Relaxed structures from a DFT study of interstitial F in amorphous In-Ga-Zn oxide (In:Ga:Zn = 3:1:2)

They can include metastable forms and reference structures, such as a clean host or a free molecule. Learned potentials proposed many of the starting structures, and made any amorphous part.

A periodic cell (FGa12In36O96Zn24, charge -1), relaxed in r2SCAN:
169
Lattice="12.9662 0 0 0 12.9662 0 0 0 12.9662" pbc="T T T"
Ga 0.762 0.488 0.075
Zn 4.529 7.029 0.085
O 6.855 8.642 0.148
Ga 8.952 11.857 0.105
In 10.587 2.054 0.432
In 12.107 5.434 0.656
Zn 7.29 1.787 0.785
O 8.803 2.951 0.905
O 0.961 4.455 0.892
Zn 3.983 0.111 0.978
O 5.896 5.835 0.978
Zn 8.671 4.82 1.149
In 10.886 9.243 1.127
O 4.945 11.198 1.083
O 12.702 12.301 1.123
O 2.166 0.612 1.242
O 7.685 12.883 1.424
In 0.729 10.542 1.524
Zn 4.801 4.323 1.562
O 9.816 11.109 1.618
In 3.527 9.74 1.712
O 5.963 2.774 1.783
O 11.834 7.312 1.813
O 4.55 8 1.853
O 9.114 8.418 1.947
O 1.578 8.529 1.851
O 10.571 4.816 1.955
In 6.842 7.643 1.952
O 10.421 1.278 2.481
Ga 1.653 4.199 2.599
O 8.143 5.965 2.612
O 3.333 5.012 2.68
In 6.071 11.904 2.705
In 11.428 12.313 2.841
O 4.411 0.454 2.889
In 10.089 6.792 2.941
Zn 0.503 7.33 2.922
O 12.019 10.184 2.869
O 2.303 11.001 2.927
Zn 10.089 3.228 3.048
O 6.935 9.869 2.973
Zn 8.726 0.478 3.105
In 2.047 0.51 3.292
O 0.468 5.426 3.366
O 1.419 2.611 3.508
In 8.98 10.042 3.491
In 3.981 6.772 3.611
In 5.561 2.031 3.658
O 6.093 7.069 3.901
O 6.988 0.47 4.059
O 0.004 0.105 4.186
O 8.494 3.365 4.211
In 7.108 5.084 4.185
O 9.698 11.979 4.18
Zn 2.021 9.591 4.363
O 10.048 8.485 4.511
O 11.372 3.324 4.616
O 5.442 3.876 4.552
O 3.809 8.71 4.624
Zn 12.806 2.016 4.685
Ga 12.323 4.932 4.732
O 10.72 5.85 4.668
O 0.598 8.234 4.698
Zn 11.863 9.318 4.662
O 5.262 11.203 4.656
In 6.008 9.15 4.752
O 2.637 0.508 5.268
O 3.57 6.167 5.593
O 7.816 10.381 5.612
O 1.765 10.822 5.827
In 6.803 12.235 5.812
In 9.565 3.843 5.9
O 8.054 5.651 5.939
In 3.642 11.763 5.869
O 11.664 10.625 6.045
O 0.284 5.559 6.172
In 10.106 7.047 6.236
In 4.214 4.343 6.306
In 0.233 12.188 6.309
Ga 0.522 7.351 6.394
In 9.984 11.842 6.353
O 0.224 2.541 6.533
O 6.15 8.104 6.587
O 4.329 2.279 6.693
O 8.373 0.153 6.787
In 2.191 1.915 6.803
In 4.021 7.903 6.761
O 11.47 0.194 6.972
O 11.85 7.981 6.952
O 5.208 12.552 7.126
Ga 7.047 6.538 7.233
O 10.349 5.163 7.264
O 3.897 10.098 7.338
O 1.935 7.998 7.399
Zn 7.943 9.515 7.355
O 5.63 5.208 7.519
O 8.736 7.773 7.542
O 2.38 3.937 7.592
O 9.83 2.575 7.672
Zn 1.972 9.983 7.704
Zn 0.451 4.553 7.814
O 1.487 0.265 7.868
Zn 11.862 1.859 7.863
In 11.585 9.702 8.131
O 9.62 10.51 8.141
Ga 8.741 1.173 8.254
In 5.246 1.388 8.319
O 0.379 10.784 8.262
O 7.18 2.094 8.745
Ga 10.338 4.244 8.827
O 4.342 7.605 8.857
O 6.809 10.162 8.861
In 4.901 11.073 8.893
O 12.089 3.665 8.994
O 0.48 6.22 9.064
O 7.117 6.598 9.121
Zn 2.643 3.553 9.446
In 2.328 7.106 9.434
Zn 9.049 7.253 9.418
In 5.199 5.636 9.529
In 0.625 12.414 9.617
O 9.112 12.957 9.64
O 2.893 11.42 9.846
O 5.381 12.848 9.784
O 11.935 1.165 9.857
O 3.934 2.13 9.851
O 10.457 5.973 9.912
O 11.573 8.568 9.906
In 6.16 8.393 10.05
O 3.222 5.307 10.134
In 8.58 10.754 10.092
O 9.196 3.62 10.201
Ga 12.129 6.831 10.189
Ga 7.531 2.953 10.348
O 11.804 11.567 10.352
O 8.257 8.642 10.519
Ga 10.686 0.025 10.647
O 1.867 8.723 10.643
Zn 3.358 0.248 10.725
O 6.177 4.163 10.778
O 1.487 3.377 10.946
In 12.514 2.879 10.951
O 4.888 9.912 10.984
Ga 3.013 10.089 11.131
O 5.471 6.876 11.321
Zn 11.533 9.92 11.295
Zn 6.342 0.029 11.425
O 1.495 0.162 11.385
Zn 9.763 5.005 11.502
In 4.868 2.636 11.713
O 6.955 1.866 11.753
O 12.886 6.502 11.898
O 9.767 10.57 11.883
O 7.403 11.519 11.902
In 2.193 4.861 12.18
Zn 6.64 5.565 12.159
O 9.917 0.372 12.326
O 4.583 0.613 12.25
O 11.207 3.994 12.251
Zn 8.507 8.056 12.361
O 8.482 5.956 12.506
F 10.431 7.87 12.462
In 1.175 8.127 12.628
Zn 6.03 10.293 12.642
O 2.705 6.775 12.669
O 12.518 1.809 12.789
O 3.856 3.858 12.905
O 12.594 9.561 12.901
O 2.446 10.169 12.893

A periodic cell (FGa12In36O96Zn24, charge -1), relaxed in HSE06:
169
Lattice="12.9662 0 0 0 12.9662 0 0 0 12.9662" pbc="T T T"
Ga 0.773 0.494 0.085
Zn 4.511 7.012 0.079
Ga 8.951 11.892 0.064
O 6.831 8.628 0.192
In 10.606 2.051 0.445
In 12.101 5.413 0.656
Zn 7.312 1.797 0.788
O 0.968 4.492 0.909
Zn 3.979 0.093 0.995
O 8.837 2.94 0.981
O 5.888 5.829 0.966
O 4.936 11.179 1.105
O 12.718 12.289 1.118
Zn 8.687 4.819 1.159
In 10.914 9.22 1.19
O 2.165 0.594 1.271
O 7.676 12.882 1.427
In 0.736 10.53 1.507
O 9.81 11.072 1.533
Zn 4.794 4.317 1.56
In 3.517 9.71 1.692
O 5.976 2.784 1.785
O 11.803 7.292 1.815
O 1.55 8.504 1.804
O 4.519 7.974 1.867
O 10.578 4.819 1.966
In 6.817 7.614 1.97
O 9.114 8.404 1.982
O 10.441 1.25 2.488
Ga 1.65 4.22 2.617
O 8.129 5.95 2.625
O 3.338 5.012 2.699
In 6.06 11.897 2.716
In 11.454 12.307 2.829
O 4.437 0.465 2.895
Zn 0.486 7.336 2.915
O 12.025 10.191 2.866
O 2.306 10.941 2.902
In 10.071 6.778 2.957
O 6.923 9.872 2.99
Zn 8.74 0.424 3.08
Zn 10.072 3.211 3.052
In 2.04 0.565 3.309
O 0.472 5.438 3.389
O 1.403 2.631 3.512
In 8.963 10.017 3.481
In 5.605 2.024 3.644
In 3.994 6.755 3.638
O 6.091 7.06 3.904
O 6.998 0.451 4.063
O 9.715 11.929 4.143
O 0.018 0.109 4.178
O 8.497 3.373 4.237
In 7.112 5.073 4.207
Zn 2.035 9.59 4.367
O 10.044 8.488 4.521
O 11.365 3.336 4.622
O 5.467 3.843 4.575
O 3.814 8.684 4.647
Zn 12.786 2.013 4.707
Ga 12.314 4.938 4.737
O 10.72 5.866 4.675
O 0.598 8.239 4.694
Zn 11.854 9.318 4.668
O 5.253 11.206 4.666
In 5.994 9.156 4.757
O 2.663 0.535 5.262
O 3.607 6.143 5.612
O 7.789 10.378 5.6
O 1.788 10.853 5.808
In 6.805 12.23 5.814
In 9.568 3.836 5.91
O 8.042 5.644 5.949
In 3.652 11.789 5.874
O 11.674 10.637 6.037
O 0.264 5.564 6.183
In 10.117 7.047 6.247
In 4.237 4.327 6.332
In 10 11.846 6.33
In 0.237 12.182 6.316
Ga 0.519 7.351 6.385
O 0.225 2.528 6.549
O 6.14 8.095 6.574
O 4.317 2.282 6.744
O 8.386 0.134 6.775
In 2.186 1.919 6.807
In 4.023 7.892 6.765
O 11.474 0.208 6.916
O 11.853 7.995 6.941
O 5.22 12.559 7.128
Ga 7.043 6.54 7.233
O 10.337 5.159 7.261
Zn 7.953 9.51 7.328
O 3.896 10.111 7.343
O 1.938 7.984 7.388
O 5.639 5.199 7.543
O 8.737 7.768 7.533
O 2.375 3.922 7.605
O 9.818 2.572 7.664
Zn 1.968 9.968 7.661
Zn 0.449 4.549 7.824
O 1.494 0.267 7.863
Zn 11.859 1.834 7.893
In 11.597 9.714 8.121
O 9.632 10.509 8.098
Ga 8.753 1.157 8.245
O 0.387 10.792 8.222
In 5.246 1.379 8.337
O 7.182 2.059 8.752
Ga 10.338 4.242 8.82
O 6.794 10.167 8.834
O 4.333 7.602 8.852
In 4.886 11.076 8.893
O 12.076 3.657 9.005
O 0.484 6.227 9.083
O 7.105 6.632 9.116
In 2.331 7.093 9.437
Zn 9.042 7.292 9.42
Zn 2.657 3.553 9.463
In 5.207 5.646 9.536
In 0.69 12.408 9.617
O 9.133 12.937 9.612
O 5.367 12.837 9.792
O 11.889 1.144 9.882
O 3.953 2.134 9.874
O 10.448 5.992 9.904
O 11.567 8.578 9.882
O 2.887 11.425 9.873
In 6.149 8.401 10.03
In 8.53 10.788 10.019
O 3.241 5.309 10.129
O 9.171 3.648 10.174
Ga 12.119 6.843 10.181
Ga 7.526 2.95 10.334
O 11.942 11.567 10.369
O 8.231 8.679 10.532
O 1.871 8.705 10.641
Ga 10.685 12.874 10.685
Zn 3.376 0.254 10.758
O 6.18 4.163 10.774
O 1.442 3.429 10.929
In 12.5 2.834 10.952
O 4.886 9.903 10.97
Ga 3.012 10.07 11.126
O 5.486 6.888 11.316
Zn 11.536 9.926 11.289
Zn 6.34 0.034 11.436
O 1.51 0.215 11.389
Zn 9.778 4.995 11.479
O 9.831 10.864 11.645
In 4.886 2.637 11.72
O 6.961 1.879 11.753
O 12.81 6.541 11.919
O 7.382 11.51 11.92
In 2.198 4.84 12.191
Zn 6.641 5.566 12.153
O 9.901 0.435 12.326
O 4.598 0.628 12.277
O 11.204 3.977 12.254
Zn 8.431 8.003 12.352
F 10.354 8.079 12.431
O 8.497 5.939 12.506
O 2.688 6.763 12.625
In 1.155 8.114 12.615
Zn 6.027 10.285 12.654
O 12.543 1.831 12.827
O 3.853 3.841 12.901
O 12.579 9.554 12.91
O 2.451 10.156 12.883
